Relaxed structures from a DFT study of MgCp2 adsorbed on bare Rh(111)

They can include metastable forms and reference structures, such as a clean host or a free molecule. Learned potentials proposed many of the starting structures, and made any amorphous part.

A slab (C10H10MgRh64), relaxed in r2SCAN+rVV10 with the first 32 atoms held:
85
Lattice="10.7142 0 0 -5.3571 9.2788 0 0 0 27" pbc="T T F"
Rh 0 1.546 5
Rh 2.679 1.546 5
Rh 5.357 1.546 5
Rh 8.036 1.546 5
Rh -1.339 3.866 5
Rh 1.339 3.866 5
Rh 4.018 3.866 5
Rh 6.696 3.866 5
Rh -2.679 6.186 5
Rh 0 6.186 5
Rh 2.679 6.186 5
Rh 5.357 6.186 5
Rh -4.018 8.506 5
Rh -1.339 8.506 5
Rh 1.339 8.506 5
Rh 4.018 8.506 5
Rh 1.339 0.773 7.187
Rh 4.018 0.773 7.187
Rh 6.696 0.773 7.187
Rh 9.375 0.773 7.187
Rh 0 3.093 7.187
Rh 2.679 3.093 7.187
Rh 5.357 3.093 7.187
Rh 8.036 3.093 7.187
Rh -1.339 5.413 7.187
Rh 1.339 5.413 7.187
Rh 4.018 5.413 7.187
Rh 6.696 5.413 7.187
Rh -2.679 7.732 7.187
Rh 0 7.732 7.187
Rh 2.679 7.732 7.187
Rh 5.357 7.732 7.187
Rh 2.672 0.003 9.325
Rh 5.356 0.002 9.316
Rh 8.032 0.007 9.339
Rh 10.706 0.008 9.347
Rh 4.011 2.325 9.328
Rh -2.68 4.643 9.316
Rh 2.674 4.648 9.317
Rh 5.355 4.641 9.335
Rh -4.019 6.965 9.336
Rh -1.335 6.954 9.349
Rh 1.329 6.958 9.344
Rh 1.31 2.315 9.358
Rh 6.712 2.316 9.357
Rh 9.379 2.31 9.363
Rh -0.007 4.653 9.381
Rh 4.007 6.972 9.353
Rh 1.307 8.524 11.447
Rh 2.684 1.555 11.486
Rh 5.334 1.556 11.479
Rh -1.393 3.887 11.467
Rh 1.376 3.857 11.477
Rh 4.013 3.869 11.489
Rh 6.68 3.884 11.488
Rh -2.704 6.188 11.488
Rh 2.682 6.17 11.484
Rh 5.351 6.18 11.486
Rh -3.993 8.494 11.476
Rh -1.36 8.533 11.468
Rh 4.008 8.473 11.531
Rh 8 1.585 11.612
Rh 0.042 1.554 11.65
Rh -0.008 6.223 11.673
C 9.358 0.401 13.387
H 0.052 7.786 13.476
H 3.912 8.552 13.452
Mg -0.039 4.342 13.652
C -0.136 1.046 13.821
C 8.24 1.254 13.764
H 0.781 0.502 14.011
H 7.243 0.87 13.96
C 0.066 6.801 13.96
H 2.262 6.46 14.269
C 8.794 2.33 14.546
H -2.095 6.559 14.504
C -0.545 2.185 14.612
C 1.245 6.25 14.576
C -1.064 6.298 14.701
H 8.201 3.097 15.028
H 0.128 2.729 15.272
C 0.846 5.399 15.605
C -0.59 5.437 15.688
H 1.502 4.832 16.251
H -1.191 4.898 16.407

A slab (C10H10MgRh64), relaxed in r2SCAN+rVV10 with the first 32 atoms held:
85
Lattice="10.7142 0 0 -5.3571 9.2788 0 0 0 27" pbc="T T F"
Rh 0 1.546 5
Rh 2.679 1.546 5
Rh 5.357 1.546 5
Rh 8.036 1.546 5
Rh -1.339 3.866 5
Rh 1.339 3.866 5
Rh 4.018 3.866 5
Rh 6.696 3.866 5
Rh -2.679 6.186 5
Rh 0 6.186 5
Rh 2.679 6.186 5
Rh 5.357 6.186 5
Rh -4.018 8.506 5
Rh -1.339 8.506 5
Rh 1.339 8.506 5
Rh 4.018 8.506 5
Rh 1.339 0.773 7.187
Rh 4.018 0.773 7.187
Rh 6.696 0.773 7.187
Rh 9.375 0.773 7.187
Rh 0 3.093 7.187
Rh 2.679 3.093 7.187
Rh 5.357 3.093 7.187
Rh 8.036 3.093 7.187
Rh -1.339 5.413 7.187
Rh 1.339 5.413 7.187
Rh 4.018 5.413 7.187
Rh 6.696 5.413 7.187
Rh -2.679 7.732 7.187
Rh 0 7.732 7.187
Rh 2.679 7.732 7.187
Rh 5.357 7.732 7.187
Rh 1.332 2.342 9.331
Rh 6.694 2.321 9.322
Rh 9.369 2.326 9.337
Rh -2.681 4.642 9.338
Rh 5.348 4.642 9.329
Rh 6.692 6.96 9.34
Rh -2.666 9.27 9.33
Rh 0.005 9.266 9.339
Rh 2.664 9.269 9.345
Rh 5.34 9.274 9.336
Rh 4.012 2.325 9.354
Rh 0.004 4.66 9.361
Rh 2.671 4.66 9.355
Rh -1.324 6.958 9.36
Rh 1.334 6.962 9.356
Rh 3.997 6.952 9.353
Rh -0.01 1.546 11.489
Rh 2.633 1.536 11.483
Rh 5.372 1.553 11.485
Rh 8.026 1.562 11.487
Rh 1.328 3.836 11.482
Rh -1.364 3.859 11.487
Rh 4.025 3.869 11.506
Rh 6.689 3.865 11.492
Rh -2.709 6.181 11.488
Rh 5.363 6.176 11.489
Rh -4.031 8.512 11.49
Rh -1.388 8.53 11.489
Rh 4.039 8.522 11.474
Rh 1.325 8.536 11.561
Rh -0.032 6.188 11.665
Rh 2.691 6.184 11.66
C 2.49 7.145 13.646
C 1.298 8.006 13.59
Mg 3.999 2.099 13.714
C 0.604 5.746 13.692
C 2.077 5.776 13.69
C 0.137 7.099 13.653
H -0.834 7.42 14.013
H 3.45 7.503 13.997
H 0.04 4.911 14.09
H 2.674 4.97 14.094
H 1.284 8.958 14.116
H 2.247 0.608 15.714
C 4.445 0.997 15.729
C 3.064 1.315 15.712
C 5.178 2.212 15.725
H 6.253 2.308 15.744
C 2.942 2.727 15.701
H 2.012 3.278 15.708
C 4.248 3.282 15.708
H 4.497 4.334 15.72
H 4.865 0.003 15.769

A slab (C10H10MgRh64), relaxed in r2SCAN+rVV10 with the first 32 atoms held:
85
Lattice="10.7142 0 0 -5.3571 9.2788 0 0 0 27" pbc="T T F"
Rh 0 1.546 5
Rh 2.679 1.546 5
Rh 5.357 1.546 5
Rh 8.036 1.546 5
Rh -1.339 3.866 5
Rh 1.339 3.866 5
Rh 4.018 3.866 5
Rh 6.696 3.866 5
Rh -2.679 6.186 5
Rh 0 6.186 5
Rh 2.679 6.186 5
Rh 5.357 6.186 5
Rh -4.018 8.506 5
Rh -1.339 8.506 5
Rh 1.339 8.506 5
Rh 4.018 8.506 5
Rh 1.339 0.773 7.187
Rh 4.018 0.773 7.187
Rh 6.696 0.773 7.187
Rh 9.375 0.773 7.187
Rh 0 3.093 7.187
Rh 2.679 3.093 7.187
Rh 5.357 3.093 7.187
Rh 8.036 3.093 7.187
Rh -1.339 5.413 7.187
Rh 1.339 5.413 7.187
Rh 4.018 5.413 7.187
Rh 6.696 5.413 7.187
Rh -2.679 7.732 7.187
Rh 0 7.732 7.187
Rh 2.679 7.732 7.187
Rh 5.357 7.732 7.187
Rh 2.671 0.022 9.331
Rh 8.034 0.001 9.322
Rh 10.708 0.006 9.337
Rh -1.342 2.322 9.338
Rh 6.687 2.322 9.329
Rh 8.031 4.64 9.34
Rh 1.345 6.947 9.339
Rh 4.003 6.95 9.345
Rh -1.327 6.951 9.33
Rh 6.68 6.954 9.336
Rh 5.352 0.006 9.354
Rh 1.343 2.341 9.361
Rh 4.01 2.34 9.355
Rh 0.015 4.638 9.36
Rh 2.673 4.642 9.356
Rh 5.336 4.632 9.353
Rh -0.025 1.54 11.487
Rh 2.668 1.517 11.481
Rh 8.028 1.546 11.492
Rh 5.365 1.55 11.506
Rh -1.37 3.861 11.488
Rh 6.702 3.857 11.489
Rh -2.692 6.192 11.49
Rh -0.049 6.21 11.488
Rh 5.378 6.202 11.474
Rh -4.027 8.505 11.489
Rh -1.385 8.495 11.483
Rh 1.354 8.511 11.485
Rh 4.008 8.521 11.487
Rh 2.665 6.216 11.561
Rh 1.306 3.869 11.664
Rh 4.03 3.865 11.661
C 3.827 4.821 13.647
C 2.638 5.685 13.591
C 1.937 3.427 13.691
C 3.409 3.453 13.691
C 1.474 4.782 13.652
Mg -0.004 9.069 13.713
H 0.503 5.106 14.01
H 4.788 5.176 14
H 1.37 2.594 14.089
H 4.003 2.644 14.095
H 2.626 6.637 14.117
H 3.252 0.874 15.64
H -1.8 7.49 15.605
C 4.195 0.347 15.665
C 5.484 0.935 15.737
C 0.384 7.935 15.723
C -1.003 8.218 15.654
H 7.512 0.012 15.842
H 5.705 1.992 15.784
H 0.828 6.951 15.762
C 1.084 9.167 15.773

A slab (C10H10MgRh64), relaxed in r2SCAN+rVV10 with the first 32 atoms held:
85
Lattice="10.7142 0 0 -5.3571 9.2788 0 0 0 27" pbc="T T F"
Rh 0 1.546 5
Rh 2.679 1.546 5
Rh 5.357 1.546 5
Rh 8.036 1.546 5
Rh -1.339 3.866 5
Rh 1.339 3.866 5
Rh 4.018 3.866 5
Rh 6.696 3.866 5
Rh -2.679 6.186 5
Rh 0 6.186 5
Rh 2.679 6.186 5
Rh 5.357 6.186 5
Rh -4.018 8.506 5
Rh -1.339 8.506 5
Rh 1.339 8.506 5
Rh 4.018 8.506 5
Rh 1.339 0.773 7.187
Rh 4.018 0.773 7.187
Rh 6.696 0.773 7.187
Rh 9.375 0.773 7.187
Rh 0 3.093 7.187
Rh 2.679 3.093 7.187
Rh 5.357 3.093 7.187
Rh 8.036 3.093 7.187
Rh -1.339 5.413 7.187
Rh 1.339 5.413 7.187
Rh 4.018 5.413 7.187
Rh 6.696 5.413 7.187
Rh -2.679 7.732 7.187
Rh 0 7.732 7.187
Rh 2.679 7.732 7.187
Rh 5.357 7.732 7.187
Rh 1.335 2.335 9.332
Rh 4.013 2.322 9.332
Rh 6.692 2.317 9.33
Rh 9.367 2.321 9.331
Rh -2.679 4.644 9.331
Rh 5.347 4.644 9.33
Rh 0.001 4.656 9.345
Rh -1.328 6.958 9.343
Rh 6.689 6.96 9.335
Rh -2.67 9.274 9.33
Rh 5.339 9.273 9.337
Rh 2.673 4.663 9.359
Rh 1.335 6.963 9.352
Rh 3.993 6.954 9.355
Rh 0.012 9.268 9.355
Rh 2.66 9.267 9.354
Rh -0.005 1.551 11.486
Rh 2.666 1.551 11.485
Rh 5.343 1.579 11.487
Rh 8.031 1.578 11.481
Rh 1.331 3.831 11.472
Rh -1.356 3.864 11.485
Rh 4.032 3.855 11.488
Rh 6.693 3.872 11.487
Rh -2.702 6.186 11.486
Rh 5.376 6.178 11.485
Rh -4.026 8.513 11.485
Rh -1.389 8.535 11.475
Rh 4.048 8.531 11.471
Rh -0.034 6.179 11.559
Rh 2.697 6.165 11.679
Rh 1.321 8.546 11.679
C 1.829 5.883 13.623
C 0.456 6.48 13.584
C 0.646 7.964 13.626
C 2.819 6.965 13.66
C 2.082 8.261 13.659
H 2.012 4.871 13.976
H 3.832 6.873 14.038
H -0.129 8.639 13.981
H 2.522 9.18 14.034
H -0.38 6.004 14.104
Mg 1.491 7.066 15.58
H 0.98 4.811 17.513
C 1.202 5.868 17.511
C 2.497 6.449 17.545
H -0.825 6.805 17.49
C 0.249 6.921 17.5
C 0.956 8.152 17.526
H 0.514 9.137 17.539
H 3.433 5.911 17.576
C 2.345 7.86 17.554
H 3.145 8.584 17.593

A slab (C10H10MgRh64), relaxed in rev-vdW-DF2 with the first 32 atoms held:
85
Lattice="10.7806 0 0 -5.3903 9.3363 0 0 0 27.1674" pbc="T T F"
Rh 0 1.556 5.031
Rh 2.696 1.556 5.031
Rh 5.39 1.556 5.031
Rh 8.086 1.556 5.031
Rh -1.347 3.89 5.031
Rh 1.347 3.89 5.031
Rh 4.043 3.89 5.031
Rh 6.737 3.89 5.031
Rh -2.696 6.224 5.031
Rh 0 6.224 5.031
Rh 2.696 6.224 5.031
Rh 5.39 6.224 5.031
Rh -4.043 8.559 5.031
Rh -1.347 8.559 5.031
Rh 1.347 8.559 5.031
Rh 4.043 8.559 5.031
Rh 1.347 0.778 7.232
Rh 4.043 0.778 7.232
Rh 6.737 0.778 7.232
Rh 9.433 0.778 7.232
Rh 0 3.112 7.232
Rh 2.696 3.112 7.232
Rh 5.39 3.112 7.232
Rh 8.086 3.112 7.232
Rh -1.347 5.447 7.232
Rh 1.347 5.447 7.232
Rh 4.043 5.447 7.232
Rh 6.738 5.447 7.232
Rh -2.696 7.78 7.232
Rh 0 7.78 7.232
Rh 2.696 7.78 7.232
Rh 5.39 7.78 7.232
Rh 2.688 0.004 9.385
Rh 5.387 0.004 9.376
Rh 8.082 0.007 9.4
Rh 10.772 0.008 9.409
Rh 1.32 2.33 9.416
Rh 4.036 2.34 9.389
Rh 6.752 2.331 9.417
Rh 9.436 2.324 9.425
Rh -2.698 4.672 9.377
Rh -0.007 4.683 9.439
Rh 2.69 4.677 9.378
Rh 5.387 4.67 9.395
Rh -4.045 7.008 9.395
Rh -1.344 6.998 9.41
Rh 1.336 7.001 9.405
Rh 4.032 7.014 9.408
Rh -1.401 3.91 11.538
Rh 1.384 3.882 11.549
Rh -4.019 8.547 11.548
Rh -1.367 8.585 11.54
Rh 1.316 8.576 11.518
Rh 2.701 1.563 11.558
Rh 5.366 1.567 11.552
Rh 4.039 3.893 11.562
Rh 6.721 3.908 11.56
Rh -2.72 6.227 11.559
Rh 2.698 6.209 11.553
Rh 5.384 6.221 11.556
Rh 4.032 8.534 11.602
Rh 0.042 1.563 11.717
Rh 8.049 1.59 11.681
Rh -0.008 6.262 11.745
C 9.402 0.371 13.482
H 0.068 7.848 13.586
H 3.923 8.58 13.579
Mg -0.04 4.359 13.73
C 8.281 1.236 13.846
C -0.155 1.034 13.898
H 7.277 0.852 14.047
C 0.072 6.846 14.05
H 0.771 0.491 14.095
H 2.275 6.488 14.371
C 8.834 2.322 14.622
H -2.105 6.612 14.584
C -0.565 2.182 14.684
C 1.248 6.279 14.67
C -1.069 6.34 14.783
H 8.236 3.095 15.104
H 0.113 2.724 15.353
C 0.838 5.42 15.694
C -0.604 5.465 15.77
H 1.493 4.843 16.345
H -1.217 4.924 16.489

A slab (C10H10MgRh64), relaxed in vdW-DF2 with the first 32 atoms held:
85
Lattice="11.1738 0 0 -5.5869 9.6768 0 0 0 28.1583" pbc="T T F"
Rh 0 1.612 5.215
Rh 2.794 1.612 5.215
Rh 5.587 1.612 5.215
Rh 8.381 1.612 5.215
Rh -1.396 4.032 5.215
Rh 1.396 4.032 5.215
Rh 4.19 4.032 5.215
Rh 6.983 4.032 5.215
Rh -2.794 6.451 5.215
Rh 0 6.451 5.215
Rh 2.794 6.451 5.215
Rh 5.587 6.451 5.215
Rh -4.19 8.871 5.215
Rh -1.396 8.871 5.215
Rh 1.396 8.871 5.215
Rh 4.19 8.871 5.215
Rh 1.396 0.806 7.495
Rh 4.19 0.806 7.495
Rh 6.983 0.806 7.495
Rh 9.777 0.806 7.495
Rh 0 3.226 7.495
Rh 2.794 3.226 7.495
Rh 5.587 3.226 7.495
Rh 8.381 3.226 7.495
Rh -1.396 5.645 7.495
Rh 1.396 5.645 7.495
Rh 4.19 5.645 7.495
Rh 6.983 5.645 7.495
Rh -2.794 8.064 7.495
Rh 0 8.064 7.495
Rh 2.794 8.064 7.495
Rh 5.587 8.064 7.495
Rh 2.778 0.005 9.731
Rh 5.593 0.002 9.728
Rh 1.375 2.407 9.735
Rh 4.186 2.425 9.732
Rh -0.007 4.835 9.736
Rh 2.787 4.844 9.733
Rh 5.577 4.84 9.734
Rh 8.378 4.832 9.728
Rh -1.412 7.264 9.716
Rh 1.397 7.263 9.733
Rh 6.967 7.262 9.73
Rh 8.387 0.009 9.767
Rh 11.153 0.009 9.76
Rh 7.007 2.406 9.769
Rh 9.773 2.408 9.761
Rh 4.184 7.293 9.767
Rh 2.791 1.617 11.973
Rh 5.554 1.623 11.973
Rh 1.396 4.01 11.978
Rh 4.173 4.036 11.991
Rh -1.406 4.089 11.969
Rh 6.959 4.053 11.978
Rh 2.79 6.442 11.99
Rh 5.577 6.439 11.981
Rh -2.807 6.454 11.976
Rh -0.039 6.472 11.989
Rh -4.155 8.849 11.964
Rh 1.335 8.848 11.963
Rh -1.409 8.875 11.973
Rh 0.011 1.624 12.069
Rh 8.338 1.641 12.186
Rh 4.182 8.844 12.189
C -0.499 1.345 14.208
Mg 1.274 5.559 14.23
C 8.364 0.868 14.343
C 9.322 1.924 14.298
C 3.515 9.266 14.345
C 4.909 9.563 14.302
H 9.13 2.945 14.595
H 5.695 8.887 14.605
H 7.351 0.964 14.708
H 0.35 1.832 14.675
H 3.092 8.344 14.711
H -0.982 6.265 16.232
H -0.106 3.716 16.309
C 0.515 4.599 16.282
C 1.942 4.622 16.316
C 0.05 5.948 16.25
C 2.359 5.988 16.306
C 1.189 6.806 16.267
H 1.164 7.886 16.276
H 2.592 3.762 16.363
H 3.381 6.335 16.353

A slab (C10H10MgRh64), relaxed in rev-vdW-DF2 with the first 32 atoms held:
85
Lattice="10.7806 0 0 -5.3903 9.3363 0 0 0 27.1674" pbc="T T F"
Rh 0 1.556 5.031
Rh 2.696 1.556 5.031
Rh 5.39 1.556 5.031
Rh 8.086 1.556 5.031
Rh -1.347 3.89 5.031
Rh 1.347 3.89 5.031
Rh 4.043 3.89 5.031
Rh 6.737 3.89 5.031
Rh -2.696 6.224 5.031
Rh 0 6.224 5.031
Rh 2.696 6.224 5.031
Rh 5.39 6.224 5.031
Rh -4.043 8.559 5.031
Rh -1.347 8.559 5.031
Rh 1.347 8.559 5.031
Rh 4.043 8.559 5.031
Rh 1.347 0.778 7.232
Rh 4.043 0.778 7.232
Rh 6.737 0.778 7.232
Rh 9.433 0.778 7.232
Rh 0 3.112 7.232
Rh 2.696 3.112 7.232
Rh 5.39 3.112 7.232
Rh 8.086 3.112 7.232
Rh -1.347 5.447 7.232
Rh 1.347 5.447 7.232
Rh 4.043 5.447 7.232
Rh 6.738 5.447 7.232
Rh -2.696 7.78 7.232
Rh 0 7.78 7.232
Rh 2.696 7.78 7.232
Rh 5.39 7.78 7.232
Rh 4.036 2.34 9.411
Rh 6.734 2.336 9.384
Rh 9.426 2.34 9.396
Rh 1.339 2.355 9.391
Rh 0.002 4.688 9.419
Rh 2.687 4.689 9.415
Rh 5.381 4.671 9.39
Rh 8.082 4.672 9.397
Rh -1.334 7 9.42
Rh 1.342 7.004 9.417
Rh 4.022 6.996 9.413
Rh 6.732 7.004 9.4
Rh -2.686 9.329 9.389
Rh 0.004 9.325 9.401
Rh 2.68 9.328 9.405
Rh 5.374 9.333 9.395
Rh 4.064 8.576 11.546
Rh 2.652 1.547 11.556
Rh -0.01 1.557 11.561
Rh 5.401 1.563 11.56
Rh 8.076 1.571 11.559
Rh -1.373 3.884 11.558
Rh 1.336 3.862 11.552
Rh 4.05 3.894 11.577
Rh 6.73 3.89 11.565
Rh -2.724 6.22 11.561
Rh 5.396 6.216 11.561
Rh -4.056 8.564 11.562
Rh -1.396 8.582 11.559
Rh 1.331 8.588 11.628
Rh -0.031 6.226 11.733
Rh 2.708 6.226 11.725
C 0.139 7.128 13.733
C 2.498 7.201 13.724
C 1.294 8.05 13.67
Mg 4.018 2.144 13.803
C 0.623 5.775 13.77
C 2.099 5.822 13.768
H -0.839 7.439 14.106
H 3.46 7.572 14.081
H 0.066 4.929 14.175
H 2.709 5.02 14.182
H 1.269 9.007 14.201
H 2.22 0.643 15.791
C 4.434 1.001 15.82
C 3.053 1.343 15.801
C 5.188 2.209 15.835
C 2.952 2.761 15.81
H 2.025 3.331 15.825
C 4.272 3.298 15.83
H -0.55 9.329 15.847
H 6.273 2.288 15.86
H 4.539 4.352 15.861

A slab (C10H10MgRh64), relaxed in vdW-DF2 with the first 32 atoms held:
85
Lattice="11.1738 0 0 -5.5869 9.6768 0 0 0 28.1583" pbc="T T F"
Rh 0 1.612 5.215
Rh 2.794 1.612 5.215
Rh 5.587 1.612 5.215
Rh 8.381 1.612 5.215
Rh -1.396 4.032 5.215
Rh 1.396 4.032 5.215
Rh 4.19 4.032 5.215
Rh 6.983 4.032 5.215
Rh -2.794 6.451 5.215
Rh 0 6.451 5.215
Rh 2.794 6.451 5.215
Rh 5.587 6.451 5.215
Rh -4.19 8.871 5.215
Rh -1.396 8.871 5.215
Rh 1.396 8.871 5.215
Rh 4.19 8.871 5.215
Rh 1.396 0.806 7.495
Rh 4.19 0.806 7.495
Rh 6.983 0.806 7.495
Rh 9.777 0.806 7.495
Rh 0 3.226 7.495
Rh 2.794 3.226 7.495
Rh 5.587 3.226 7.495
Rh 8.381 3.226 7.495
Rh -1.396 5.645 7.495
Rh 1.396 5.645 7.495
Rh 4.19 5.645 7.495
Rh 6.983 5.645 7.495
Rh -2.794 8.064 7.495
Rh 0 8.064 7.495
Rh 2.794 8.064 7.495
Rh 5.587 8.064 7.495
Rh 1.388 2.442 9.721
Rh 6.98 2.421 9.719
Rh 9.769 2.426 9.734
Rh -2.796 4.843 9.734
Rh 5.577 4.842 9.725
Rh 6.978 7.257 9.739
Rh -2.782 9.668 9.72
Rh 0.009 9.661 9.742
Rh 2.774 9.665 9.748
Rh 5.57 9.672 9.728
Rh 4.183 2.425 9.76
Rh 0.004 4.867 9.77
Rh 2.783 4.868 9.761
Rh 4.163 7.249 9.758
Rh -1.376 7.253 9.766
Rh 1.391 7.262 9.761
Rh -0.01 1.611 11.979
Rh 2.743 1.596 11.985
Rh 5.603 1.617 11.991
Rh 8.368 1.63 11.979
Rh -1.425 4.023 11.978
Rh 1.385 3.985 11.955
Rh 4.197 4.038 12.004
Rh 6.975 4.032 11.981
Rh -2.824 6.444 11.982
Rh 5.591 6.441 11.981
Rh -4.204 8.876 11.979
Rh -1.455 8.899 11.961
Rh 4.222 8.895 11.952
Rh 1.38 8.901 12.08
Rh -0.032 6.448 12.188
Rh 2.806 6.445 12.179
Mg 4.165 2.28 14.223
C 1.343 8.344 14.218
C 2.152 6.129 14.349
C 0.193 7.422 14.305
C 2.544 7.5 14.306
C 0.677 6.081 14.352
H -0.795 7.734 14.61
H 3.516 7.875 14.591
H 0.116 5.229 14.708
H 2.768 5.324 14.717
H 1.314 9.321 14.687
H 2.301 0.801 16.209
C 3.149 1.468 16.236
H 4.893 0.066 16.275
C 4.522 1.08 16.261
C 5.317 2.265 16.308
C 3.094 2.893 16.27
C 4.433 3.387 16.313
H 2.193 3.488 16.29
H 6.394 2.308 16.355
H 4.73 4.424 16.371
